Relaxed point defects in KTe4 (P21/c)

Each is one defect in a periodic cell, named by the atoms that it adds and removes. Nearby atoms may have rearranged, and its site needn't be the most stable one. Unless it was free, the lattice is the bulk crystal's, which may come from another functional.

One interstitial H atom (HK4Te16), relaxed in r2SCAN+rVV10 with the lattice free:
21
Lattice="-0.184 -7.1075 -0.1566 -7.7048 -0.1967 -0.2404 -7.9766 -14.7034 -14.4317" pbc="T T T"
Te -9.4 -21.131 -14.523
Te -12.629 -19.863 -13.602
H -14.005 -15.676 -13.501
K -9.347 -17.247 -12.653
Te -12.851 -15.393 -12.27
Te -13.482 -18.364 -11.42
Te -10.045 -14.239 -10.2
Te -10.607 -11.503 -9.287
K -6.667 -13.669 -9.006
Te -11.217 -8.688 -8.189
Te -6.846 -9.93 -7.719
Te -8.854 -11.73 -6.995
Te -4.401 -12.999 -6.297
Te -5.142 -10.348 -5.384
K -9.082 -8.294 -5.267
Te -5.739 -7.27 -4.209
Te -2.728 -3.757 -3.125
Te -3.415 -6.835 -2.131
K -6.73 -4.655 -2.128
Te -7.284 -8.371 -1.443
Te -3.746 -2.371 -0.981
